Relaxed surfaces of Ca2YHf2Al3O12 (I41/acd)

Miller indices refer to the conventional cell with roughly a = 12.4 Å, c = 12.4 Å. A slab's termination, or an adsorbate's site, needn't be the most stable one. Unless it was free, the lattice is the bulk crystal's, which may come from another functional.

A (110) slab (12 Al, 8 Ca, 8 Hf, 48 O and 4 Y atoms), relaxed in r2SCAN with the first 48 atoms held:
80
Lattice="10.7785 0 0 -3.6271 10.1499 0 0 0 24.1111" pbc="T T F"
Hf 10.206 0.354 6.471
O 8.349 0.79 6.6
O -0.804 7.197 6.724
O 6.469 8.676 6.694
O -1.543 10.149 6.767
O 1.33 3.011 7.082
O 3.84 2.585 7.176
O -1.202 3.442 7.217
Ca 7.39 3.184 7.282
Al 2.399 1.62 7.396
O 1.979 6.077 7.397
Al -0.725 8.725 7.395
Hf 2.746 4.263 7.734
Ca 6.096 6.732 7.671
Y -0.44 5.417 7.769
O 7.855 5.262 8.049
O 4.588 5.058 8.085
O 2.213 9.212 8.169
O 10.433 0.796 8.332
Al 2.519 7.487 8.494
Al -0.842 2.483 8.637
Y 4.211 10.019 8.668
O 4.322 7.748 8.915
O 2.263 1.411 9.137
O 8.212 2.154 9.09
O -0.501 8.739 9.137
Ca 4.469 0.648 9.68
Al 4.47 4.445 9.712
Al 8.071 5.705 9.712
Ca -2.707 9.502 9.68
O 5.44 2.969 9.768
O 7.101 7.181 9.768
O 0.084 3.268 9.871
O 1.679 6.882 9.871
O 2.726 4.227 10.02
O -0.964 5.923 10.02
O 6.713 0.514 10.599
O 5.828 9.636 10.599
Hf 1.788 2.537 10.806
Hf 7.177 2.537 10.806
Hf -0.026 7.612 10.806
Hf 5.364 7.612 10.806
O 7.641 4.561 11.012
O 4.899 5.589 11.012
O 0.85 0.848 11.592
O 0.913 9.302 11.592
O 3.492 1.807 11.74
O -1.73 8.343 11.74
Ca -0.843 4.386 11.737
Al 2.752 9.44 11.73
Al 9.856 0.702 11.833
O 8.902 2.165 11.786
O 3.677 7.993 11.836
Ca 2.679 5.671 11.914
O 0.591 6.483 12.435
O 1.245 3.702 12.498
O 6.165 2.677 12.636
O 6.272 7.272 12.627
Y 6.155 4.937 12.926
Al 8.024 7.661 13.011
Al 4.359 2.509 13.084
O 8.557 5.973 13.235
O 4.154 4.244 13.354
O 3.009 10.113 13.358
O 9.605 0.267 13.504
Hf 1.064 9.511 13.795
Y 1.27 0.373 13.907
Ca 7.97 1.929 13.925
Ca 4.681 8.546 13.929
O -1.111 3.509 14.033
O 4.051 1.143 14.24
Al 0.706 3.605 14.202
Al 0.81 6.824 14.175
O 2.286 7.774 14.342
O -0.247 8.225 14.465
O -2.982 8.571 14.451
O 7.247 4.267 14.929
Hf -1.818 5.094 14.866
O 1.138 2.156 14.965
O 0.413 5.281 14.961

A (110) slab (12 Al, 8 Ca, 8 Hf, 48 O and 4 Y atoms), relaxed in r2SCAN with the first 48 atoms held:
80
Lattice="10.7785 0 0 -3.6271 10.1499 0 0 0 24.1111" pbc="T T F"
Hf 10.206 0.354 6.471
O 8.349 0.79 6.6
O -0.804 7.197 6.724
O 6.469 8.676 6.694
O -1.543 10.149 6.767
O 1.33 3.011 7.082
O 3.84 2.585 7.176
O -1.202 3.442 7.217
Ca 7.39 3.184 7.282
Al 2.399 1.62 7.396
O 1.979 6.077 7.397
Al -0.725 8.725 7.395
Hf 2.746 4.263 7.734
Ca 6.096 6.732 7.671
Y -0.44 5.417 7.769
O 7.855 5.262 8.049
O 4.588 5.058 8.085
O 2.213 9.212 8.169
O 10.433 0.796 8.332
Al 2.519 7.487 8.494
Al -0.842 2.483 8.637
Y 4.211 10.019 8.668
O 4.322 7.748 8.915
O 2.263 1.411 9.137
O 8.212 2.154 9.09
O -0.501 8.739 9.137
Ca 4.469 0.648 9.68
Al 4.47 4.445 9.712
Al 8.071 5.705 9.712
Ca -2.707 9.502 9.68
O 5.44 2.969 9.768
O 7.101 7.181 9.768
O 0.084 3.268 9.871
O 1.679 6.882 9.871
O 2.726 4.227 10.02
O -0.964 5.923 10.02
O 6.713 0.514 10.599
O 5.828 9.636 10.599
Hf 1.788 2.537 10.806
Hf 7.177 2.537 10.806
Hf -0.026 7.612 10.806
Hf 5.364 7.612 10.806
O 7.641 4.561 11.012
O 4.899 5.589 11.012
O 0.85 0.848 11.592
O 0.913 9.302 11.592
O 3.492 1.807 11.74
O -1.73 8.343 11.74
Ca -0.839 4.355 11.7
O 8.936 2.177 11.773
Ca 2.667 5.706 11.817
Al 2.632 9.47 11.819
Al 9.854 0.664 11.893
O 3.673 8.038 11.884
O 1.282 3.815 12.389
O 0.683 6.574 12.478
O 6.2 2.654 12.64
O 6.299 7.251 12.655
Y 6.188 4.927 12.929
Al -2.75 7.693 13.005
Al 4.417 2.5 13.076
O 8.612 6.012 13.297
O 4.211 4.229 13.368
O 9.331 0.18 13.465
O 2.961 10.072 13.49
Y 2.03 0.281 13.566
Ca 8.044 1.94 13.9
Ca 4.732 8.476 13.923
O -0.963 3.454 14.03
Al 0.855 3.573 14.09
Al 0.913 6.922 14.177
O 4.242 1.172 14.31
O -2.758 8.788 14.31
O -0.007 8.48 14.425
O 1.494 2.085 14.589
Hf 1.513 9.613 14.716
O 2.419 7.732 14.761
O 7.363 4.186 14.924
Hf -1.699 5.029 14.85
O 0.486 5.329 14.921
